Relaxed structures: amorphous Si69Zr24B7 oxynitride with 30% N

A learned potential made each cell by melting and quenching, and DFT then relaxed it at 0 K.

A cell of the glass, with its volume free (B3N19O44Si25Zr9), relaxed in r2SCAN+rVV10:
100
Lattice="11.0037 0 0 0 11.0037 0 0 0 11.0037" pbc="T T T"
O 2.301 4.223 0.124
O 5.9 10.963 0.16
Si 8.551 2.633 0.6
N 10.02 7.417 1
N 10.172 3.015 1.081
N 9.731 10.04 1.081
O 8.178 1.174 1.19
O 7.671 3.933 1.156
Zr 9.671 5.259 1.292
O 3.696 0.153 1.384
N 3.563 5.98 1.517
Zr 5.702 4.821 1.583
B 10.086 8.709 1.604
Si 5.312 10.89 1.649
N 1.603 2.104 1.75
N 0.461 5.173 2.094
Si 9.117 0.246 2.179
Zr 2.333 4.184 2.343
N 6.64 6.663 2.333
Si 2.588 0.84 2.372
Si 10.996 2.331 2.481
O 5.828 1.151 2.575
N 4.449 3.586 2.582
N 5.812 9.572 2.614
O 1.531 10.663 2.62
N 1.811 7.892 2.788
Si 3.081 6.829 2.946
O 10.566 8.851 2.981
N 10.01 1.211 3.239
B 7.575 5.938 3.154
O 8.941 5.958 3.177
Si 5.836 7.897 3.184
Si 4.89 2.202 3.397
Zr 0.123 6.737 3.398
Si 1.168 9.304 3.362
O 8.237 10.532 3.365
O 3.484 1.371 3.664
O 6.937 4.789 3.722
O 4.357 7.476 3.659
O 0.692 3.188 3.803
N 2.446 5.597 4.024
Si 6.866 9.917 3.973
N 6.685 8.307 4.612
O 5.846 2.597 4.705
O 1.426 9.567 4.938
Si 6.886 3.795 4.985
O 1.454 1.101 5.324
Si 1.03 2.634 5.315
O 8.409 3.224 5.27
O 10.789 7.447 5.267
Zr 8.723 0.77 5.393
N 6.892 10.635 5.54
Si 2.575 5.213 5.668
O 10.204 10.631 5.798
O 2.158 3.642 5.881
O 10.415 5.108 5.852
Si 0.815 10.716 5.894
O 10.648 2.602 6.177
Si 6.304 9.05 6.152
Si 9.582 3.814 6.319
O 6.556 4.644 6.302
O 4.066 5.366 6.482
Si 0.067 6.506 6.526
N 1.77 6.306 6.701
N 4.734 8.868 6.855
O 8.62 1.429 7.301
O 7.297 8.395 7.31
Si 5.408 4.961 7.358
O 1.252 10.628 7.429
O 8.935 4.201 7.735
Zr 3.307 7.129 7.813
O 10.446 6.843 7.968
O 5.67 6.378 8.132
O 5.178 3.748 8.377
Si 4.502 9.501 8.413
Si 6.629 7.693 8.615
O 2.942 8.88 8.741
O 6.728 0.758 8.85
Si 8.258 1.239 8.859
N 4.21 0.02 9.011
O 0.01 3.386 9.143
Zr 2.084 10.875 9.149
Si 9.493 3.888 9.23
O 2.347 1.814 9.33
O 5.537 8.625 9.374
O 9.127 0.061 9.55
O 3.004 6.266 9.567
O 7.824 7.348 9.613
Si 5.454 0.791 9.826
B 5.107 3.591 9.767
Zr 9.779 7.357 9.777
O 10.816 9.101 9.772
N 8.478 2.657 9.868
O 9.537 5.241 10.177
O 5.178 2.332 10.295
O 0.548 0.452 10.534
Si 10.258 10.436 10.498
Zr 1.131 2.601 10.587
N 4.955 4.712 10.644
Si 3.425 5.428 10.888

A cell of the glass, with its volume free (B2N18O44Si25Zr9), relaxed in r2SCAN+rVV10:
98
Lattice="10.8394 0 0 0 10.8394 0 0 0 10.8394" pbc="T T T"
O 6.239 3.291 0.046
O 0.171 6.334 0.113
O 4.956 7.175 0.267
O 3.699 4.715 0.371
O 3.829 10.421 0.538
Si 9.108 0.269 0.663
O 1.671 1.141 0.659
Si 3.274 1.101 0.827
Si 6.479 7.178 0.884
O 8.54 1.653 1.249
Si 1.402 6.928 1.191
Si 9.103 3.193 1.295
O 6.804 5.715 1.445
Zr 4.947 3.532 1.514
O 10.704 3.224 1.574
Si 9.941 8.638 1.559
Zr 4.119 8.861 1.88
O 9.651 10.212 1.922
O 0.597 8.167 1.951
O 8.709 7.777 2.102
O 6.124 8.265 2.109
N 3.965 1.788 2.216
O 1.417 5.553 2.291
N 2.969 7.259 2.294
N 8.597 4.08 2.676
Si 7.171 4.952 2.881
B 2.555 6.108 2.952
Zr 10.734 4.295 3.246
N 5.689 4.165 3.269
N 3.634 10.098 3.421
Si 4.064 0.901 3.73
Zr 7.533 8.093 3.771
O 7.028 6.148 4.036
O 2.962 5.544 4.146
O 10.098 6.032 4.056
O 0.381 10.577 4.36
O 0.955 3.206 4.535
O 9.585 8.597 4.456
N 5.48 1.043 4.684
O 8.641 0.316 4.846
Zr 2.064 9.693 4.786
O 2.849 1.374 4.854
N 1.348 7.724 4.91
Si 10.529 7.256 4.968
N 6.764 9.357 5.005
Si 9.864 10.139 5.112
Si 6.983 0.163 5.226
Zr 5.349 5.142 5.248
Si 2.369 6.448 5.453
Si 1.774 2.352 5.651
O 1.128 5.593 6.108
Si 5.35 1.808 6.246
O 5.052 3.4 6.16
N 3.852 6.608 6.224
O 0.678 1.421 6.467
O 6.798 5.55 6.464
O 9.808 7.091 6.462
N 6.927 1.223 6.617
O 2.244 9.736 6.727
O 10.212 9.693 6.664
N 2.326 3.396 6.966
O 10.45 3.663 7.301
Si 1.012 4.503 7.28
O 4.354 1.217 7.441
Si 10.077 8.308 7.552
Si 10.701 2.089 7.715
Si 4.256 7.101 7.801
O 5.758 7.677 7.892
O 9.295 1.352 7.961
Si 7.707 1.694 8.017
Zr 7.365 6.646 7.991
Si 1.956 9.122 8.218
O 7.495 3.249 8.395
N 0.716 7.925 8.404
N 8.678 8.305 8.443
O 3.45 8.426 8.436
Zr 3.12 3.847 8.834
N 1.399 5.082 8.816
N 4.102 5.715 8.849
Zr 4.093 0.087 9.062
O 0.833 2.051 9.053
O 6.891 1.061 9.277
N 1.977 10.45 9.263
O 7.033 5.426 9.479
Si 1.052 6.588 9.577
O 5.718 9.914 9.598
Si 7.365 3.918 9.882
B 6.82 10.667 9.858
Si 8.503 8.722 10.049
Si 0.988 0.738 10.062
O 3.76 1.872 10.216
O 10.304 0.435 10.429
Si 3.819 6.191 10.468
O 7.396 7.646 10.523
N 2.384 7.085 10.583
N 7.913 10.214 10.649
O 8.781 3.81 10.664
O 9.93 8.611 10.774

A cell of the glass, with its volume free (B3N19O44Si26Zr8), relaxed in r2SCAN+rVV10:
100
Lattice="10.9124 0 0 0 10.9124 0 0 0 10.9124" pbc="T T T"
Si 4.561 6.265 0.022
O 6.411 2.02 0.105
Si 9.1 10.009 0.133
O 3.278 7.282 0.289
N 9.829 0.662 0.522
O 1.382 5.519 0.541
Si 2.458 10.319 0.485
O 5.6 7.48 0.701
O 1.5 9.036 0.791
Si 4.274 8.468 0.898
Si 9.227 5.614 1.136
N 4.664 5.129 1.247
Zr 1.014 1.585 1.315
Si 3.687 3.773 1.338
O 7.724 5.186 1.445
O 9.552 7.222 1.423
Si 5.94 1.7 1.668
N 8.761 9.751 1.784
O 5.475 0.159 1.935
O 4.556 2.541 1.875
N 2.682 0.25 2.006
N 10.341 4.772 2.056
Si 1.09 5.198 2.191
N 2.176 3.732 2.323
Si 9.593 0.319 2.369
O 4.184 8.96 2.437
Zr 6.205 5.972 2.51
Si 8.793 8.237 2.539
O 10.207 2.144 2.565
O 0.261 10.845 2.663
Si 4.139 10.607 2.761
O 7.4 7.545 2.965
N 6.906 1.918 3.079
O 1.291 6.523 3.084
Si 10.056 3.62 3.239
O 9.85 8.242 3.754
O 8.896 0.383 3.876
O 8.644 3.832 3.933
Si 2.073 3.368 4.045
N 6.021 4.469 4.019
N 4.557 6.56 4.071
Si 7.144 3.254 4.18
Zr 1.633 10.807 4.192
N 0.511 4.116 4.251
Si 7.459 0.887 4.399
N 3.819 10.858 4.393
N 1.716 1.879 4.689
O 3.289 4.171 4.736
Zr 0.312 7.394 4.799
B 5.103 7.459 4.843
Si 4.67 5.022 4.902
O 6.739 10.494 5.049
O 1.277 9.032 5.312
N 7.336 2.198 5.573
O 9.774 5.508 5.559
O 5.745 8.189 5.658
Si 0.13 4.479 5.848
O 0.141 0.361 5.884
Si 4.015 0.52 5.99
O 4.886 1.85 6.32
Si 6.149 9.632 6.286
Si 1.111 1.61 6.422
O 4.936 5.256 6.457
O 1.12 5.647 6.563
N 10.036 7.902 6.56
O 2.569 0.763 6.686
O 0.274 3.084 6.677
O 7.559 6.356 6.797
Si 9.143 6.475 6.799
O 4.779 10.251 6.845
Si 6.345 2.129 7.024
Zr 10.86 9.667 7.15
O 7.227 9.396 7.464
Zr 6.182 5.419 8.039
N 9.87 5.638 8.14
O 0.838 1.318 8.243
N 6.267 3.369 8.237
Si 0.673 5.848 8.174
O 9.4 10.795 8.194
N 6.873 1.019 8.293
O 1.409 9.911 8.507
Si 7.797 10.537 8.495
O 1.471 4.652 8.919
B 1.437 0.26 9.028
O 1.058 7.202 8.957
B 9.051 5.599 9.33
O 7.725 5.625 9.39
O 4.822 5.992 9.405
Si 6.946 2.337 9.462
Zr 10.169 1.786 9.687
O 8.506 2.772 9.653
O 7.774 10.138 10.078
O 10.037 8.903 10.296
N 1.697 0.542 10.411
Si 1.528 4.144 10.437
O 9.808 5.658 10.511
N 0.383 2.996 10.807
O 3.018 3.549 10.766
Zr 0.531 7.617 10.83
O 3.918 9.756 10.883

A cell of the glass, with its volume free (B3N19O44Si25Zr9), relaxed in r2SCAN+rVV10:
100
Lattice="11.1082 0 0 0 11.1082 0 0 0 11.1082" pbc="T T T"
O 10.26 0.357 0.05
Si 4.529 8.573 0.177
O 10.105 4.171 0.474
O 3.005 8.965 0.539
Zr 6.817 2.023 0.75
Si 0.333 3.319 0.776
N 7.906 10.088 0.786
Si 8.549 4.373 0.969
Si 1.423 8.863 0.997
Si 1.908 6.004 1.152
Zr 7.791 7.888 1.219
O 1.346 4.505 1.316
N 5.511 7.856 1.335
O 8.268 5.923 1.374
Si 10.905 0.43 1.535
O 5.202 3.022 1.516
O 3.494 5.938 1.476
N 0.267 2.006 1.847
N 0.738 10.107 1.947
N 8.25 3.125 2.047
N 1.401 7.423 2.006
O 9.694 8.319 1.951
Si 4.724 6.668 2.22
Si 7.966 10.701 2.388
N 7.018 0.955 2.603
O 5.543 5.424 2.815
Si 10.435 9.465 2.802
N 9.683 11.065 2.761
Si 5.052 3.832 2.944
N 7.505 9.267 3.212
Si 7.547 2.392 3.376
O 3.483 3.766 3.41
O 3.907 7.527 3.387
Si 2.187 7.424 3.554
Zr 10.552 2.155 3.936
N 6.184 3.234 4.062
O 0.795 3.567 4.085
B 7.02 8.564 4.188
Si 2.234 4.286 4.331
N 1.971 5.97 4.344
O 10.622 9.047 4.358
N 2.179 8.812 4.559
N 8.652 2.46 4.698
N 6.38 7.767 5.059
Zr 4.303 8.619 5.184
Si 0.753 9.068 5.391
O 0.05 1.294 5.607
O 4.762 10.478 5.567
Zr 7.177 3.291 5.834
N 2.649 4.137 5.991
O 6.422 1.398 6.251
O 0.566 7.686 6.304
O 3.71 1.546 6.456
O 8.651 4.775 6.463
O 5.875 4.963 6.488
Zr 2.168 6.145 6.49
O 3.713 7.4 6.516
Si 5.021 0.574 6.593
Zr 7.176 6.7 6.622
O 0.515 10.121 6.59
Si 10.821 0.396 6.9
O 8.999 7.518 6.891
Si 3.305 3.022 7.016
O 9.216 0.228 7.162
O 10.963 5.713 7.374
Si 10.495 7.303 7.377
Si 9.781 4.617 7.648
B 5.467 4.594 7.781
Zr 7.553 0.893 8.021
O 10.629 3.28 7.988
N 4.606 3.496 8.046
O 6.208 7.774 7.963
N 5.563 0.023 8.115
O 7.525 2.976 8.162
O 0.358 0.937 8.316
O 2.216 2.811 8.299
O 2.799 5.837 8.355
Si 0.678 2.443 8.785
N 6.264 5.312 8.826
O 10.941 7.878 8.783
O 8.959 5.06 8.974
Si 7.564 4.238 9.289
Si 6.123 6.952 9.355
Si 4.785 0.087 9.605
O 3.286 0.699 9.623
B 10.696 8.753 9.799
O 9.513 9.452 9.751
O 8.05 0.693 9.927
Zr 3.822 2.726 9.885
Si 3.216 5.991 9.86
O 4.486 7.218 10.023
O 5.453 1.482 10.333
O 0.89 2.789 10.372
O 7.215 7.443 10.386
O 3.756 4.6 10.452
O 5.095 9.842 10.465
O 1.908 6.454 10.687
Si 8.926 10.646 10.707
N 7.523 3.741 10.842
O 0.535 8.838 10.757

A cell of the glass, with its volume free (B2N20O45Si27Zr9), relaxed in r2SCAN+rVV10:
103
Lattice="10.9795 0 0 0 10.9795 0 0 0 10.9795" pbc="T T T"
Si 9.965 3.793 0.013
O 9.445 2.244 0.122
Zr 6.01 6.74 0.164
N 3.2 4.071 0.443
O 10.152 8.881 0.621
O 5.818 8.925 0.761
N 6.009 4.776 0.877
N 0.878 10.579 0.912
Si 1.699 3.664 1.041
Si 9.07 7.78 1.092
Si 7.126 9.833 1.136
B 0.334 9.268 1.208
Si 4.636 3.78 1.3
O 1.511 2.117 1.467
O 5.002 2.173 1.627
O 9.644 3.994 1.681
Si 9.114 2.333 1.761
Si 0.643 0.877 2.001
O 0.965 8.362 1.994
O 8.081 8.784 2.013
O 7.548 2.324 2.105
O 5.793 6.946 2.202
O 9.622 6.87 2.299
O 1.31 4.507 2.414
N 6.531 10.822 2.351
Si 6.176 1.537 2.535
Si 5.987 5.358 2.547
O 3.415 7.616 2.543
N 10.062 1.254 2.625
Zr 4.962 8.847 2.679
N 4.599 4.444 2.926
O 3.74 10.416 2.949
Si 1.965 7.865 3.141
Zr 10.559 5.452 3.333
O 1.217 0.409 3.502
O 7.356 5.559 3.453
B 7.026 10.966 3.777
Zr 2.882 4.847 3.961
N 1.351 6.544 4.006
Si 2.592 10.675 4.033
Zr 8.613 8.182 4.182
O 8.15 10.351 4.199
N 6.233 1.077 4.264
O 6.124 8.515 4.348
O 2.071 9.111 4.311
O 9.432 4.19 4.414
O 10.338 9.208 4.434
Zr 10.07 0.266 4.645
O 6.878 3.392 4.56
Si 7.895 4.603 4.687
O 9.897 6.767 4.861
O 2.33 3.201 4.977
O 3.991 5.998 5.035
O 3.154 0.629 5.209
Si 6.256 2.261 5.539
Zr 0.673 7.897 5.634
O 8.877 1.219 5.895
Si 3.149 2.132 5.883
O 7.602 5.392 6.032
Si 6.243 8.45 6.006
N 4.724 2.706 6.188
N 7.942 8.36 6.162
O 0.408 10.929 6.191
O 2.52 7.583 6.43
Si 3.831 6.604 6.528
O 5.502 9.804 6.541
N 5.536 7.098 6.808
N 6.973 2.463 7.123
O 2.38 1.833 7.338
Si 6.774 5.953 7.306
Si 8.449 1.602 7.43
N 10.586 7.823 7.373
O 3.447 5.383 7.522
Si 8.881 7.974 7.529
Si 5.446 3.216 7.754
Zr 0.573 0.575 8.048
O 9.943 1.819 8.121
O 6.025 4.742 8.078
Si 4.958 9.951 8.073
O 4.493 0.479 8.316
N 8.063 6.601 8.255
O 3.767 8.921 8.345
O 7.81 0.496 8.424
O 8.771 9.121 8.704
Si 3.374 1.602 8.763
Si 0.442 7.945 8.913
N 4.251 3.035 8.964
O 6.186 9.53 9.063
N 0.704 9.675 9.172
Si 7.674 10.142 9.246
N 1.88 7.082 9.294
Zr 3.17 5.246 9.479
N 2.118 0.899 9.646
Si 3.215 8.07 9.631
Si 8.907 6.284 9.694
O 10.355 6.992 9.782
O 9.125 4.683 9.972
N 4.344 6.824 10.02
Si 1.741 10.396 10.379
O 2.929 9.28 10.729
O 0.59 4.031 10.834
O 7.86 10.442 10.844
N 8.084 7.027 10.975

A cell of the glass, with its volume free (B3N19O44Si25Zr9), relaxed in r2SCAN+rVV10:
100
Lattice="10.9194 0 0 0 10.9194 0 0 0 10.9194" pbc="T T T"
N 5.418 1.986 0.121
O 4.07 8.199 0.329
O 0.683 10.375 0.508
B 6.016 0.801 0.578
N 0.935 3.129 0.682
N 7.174 4.681 0.701
O 0.68 7.838 0.7
Si 8.155 8.603 0.674
O 8.683 7.063 0.779
N 7.378 0.709 0.941
Si 2.521 2.51 0.875
O 5.085 10.578 0.889
O 9.715 2.072 1.183
O 2.622 5.616 1.353
Zr 2.519 7.552 1.379
B 10.882 2.621 1.598
Si 8.021 5.847 1.607
O 2.464 0.981 1.723
Zr 5.938 3.342 1.716
N 3.621 3.321 1.869
Si 1.374 10.665 1.94
N 8.232 9.318 2.214
O 2.504 9.529 2.404
Si 7.672 0.006 2.458
O 9.057 4.967 2.546
Si 3.488 5.025 2.631
O 7.09 6.711 2.661
N 5.184 4.976 2.832
O 0.358 2.496 2.926
O 7.398 2.832 2.938
Zr 4.188 10.847 3.022
O 3.403 6.83 3.209
O 0.391 10.746 3.234
B 3.578 2.917 3.289
O 6.285 10.918 3.405
O 8.803 0.446 3.594
O 4.356 1.851 3.629
Si 8.395 3.91 3.606
Si 6.21 5.917 3.772
O 0.369 8.247 3.798
Zr 9.536 9.18 3.834
N 2.918 3.995 4.01
O 4.636 9.09 3.958
Zr 10.388 1.552 4.378
Si 4.103 7.636 4.465
N 7.324 4.877 4.554
O 9.391 3.239 4.65
O 2.917 0.031 4.805
N 5.462 6.799 5.044
O 8.769 7.762 4.974
Zr 1.587 9.232 4.978
Zr 6.457 10.246 5.534
N 2.858 7.736 5.602
Si 2.566 3.939 5.66
O 0.821 0.923 5.771
N 9.008 10.087 6.017
Si 2.398 0.947 6.11
O 1.008 4.172 6.108
O 3.003 2.452 6.202
Si 7.354 4.727 6.151
O 7.129 0.825 6.527
O 3.35 5.073 6.538
Si 8.58 8.468 6.451
O 0.636 8.989 6.639
O 4.824 10.103 6.573
Si 5.93 7.194 6.707
N 6.9 8.585 6.754
O 7.457 3.358 6.898
Si 2.98 6.64 6.905
O 9.492 1.866 7.043
Si 8.605 0.439 7.149
N 7.157 6.038 7.114
O 2.748 0.158 7.508
N 9.659 4.77 7.463
Si 0.506 4.894 7.496
O 4.484 7.093 7.546
N 1.299 6.502 7.609
N 9.5 7.571 7.652
Si 8.858 3.195 7.784
Si 0.282 7.933 7.808
Si 8.673 6.125 8.005
Si 4.315 10.743 7.956
O 5.032 1.241 8.196
O 8.548 0.13 8.722
O 0.95 4.025 8.793
O 0.563 8.736 9.201
O 5.855 4.349 9.294
O 4.632 9.816 9.272
Zr 4.657 2.726 9.364
N 8.318 3.098 9.405
O 8.18 5.805 9.491
O 10.841 1.691 9.553
Si 1.04 2.806 9.887
Si 7.347 4.457 9.957
N 2.728 2.431 10.084
Zr 8.985 1.355 10.342
Si 0.058 9.017 10.707
Si 5.148 9.275 10.725
O 9.372 9.284 10.705
O 6.7 8.753 10.811
